Relaxed crystal structures

CaBi2O4 (C2/m), relaxed in HSE06+D3:
{"group": "C2/m", "cell": {"a": 11.004, "b": 3.491, "c": 6.536, "beta": 113.91}, "sites": [["Ca", "2a", 0, 0, 0], ["Bi", "4i", 0.207, 0, 0.7235], ["O", "4i", 0.1875, 0, 0.3263], ["O", "4i", 0.3674, 0, 0.0449]]}

Ba2BiNbO6 (R-3), relaxed in HSE06+D3:
{"group": "R-3", "cell": {"a": 6.03, "c": 14.51}, "sites": [["Ba", "6c", 0, 0, 0.2511], ["Bi", "3a", 0, 0, 0], ["Nb", "3b", 0, 0, 0.5], ["O", "18f", 0.0298, 0.4584, 0.2448]]}

SrBi2O6 (P-31m), relaxed in HSE06+D3:
{"group": "P-31m", "cell": {"a": 5.514, "c": 5.258}, "sites": [["Sr", "1a", 0, 0, 0], ["Bi", "2d", "1/3", "2/3", 0.5], ["O", "6k", 0.3709, 0, 0.2822]]}

Bi6TeO12 (R-3), relaxed in HSE06+D3:
{"group": "R-3", "cell": {"a": 10.362, "c": 9.248}, "sites": [["Bi", "18f", 0.0464, 0.2379, 0.6568], ["Te", "3a", 0, 0, 0], ["O", "18f", 0.0426, 0.1712, 0.8843], ["O", "18f", 0.0388, 0.2003, 0.3892]]}

BiGaO3 (Pcca), relaxed in HSE06+D3:
{"group": "Pcca", "cell": {"a": 5.382, "b": 5.108, "c": 9.836}, "sites": [["Bi", "4d", 0.25, 0, 0.1121], ["Ga", "4e", 0.25, 0.5, 0.3586], ["O", "4c", 0, 0.3613, 0.25], ["O", "8f", 0.0953, 0.2304, 0.9491]]}

SrBiO2Br (Cmcm), relaxed in HSE06+D3:
{"group": "Cmcm", "cell": {"a": 5.721, "b": 12.48, "c": 5.604}, "sites": [["Sr", "4c", 0, 0.1054, 0.25], ["Bi", "4c", 0, 0.4188, 0.25], ["O", "8e", 0.2683, 0, 0], ["Br", "4c", 0, 0.7548, 0.25]]}
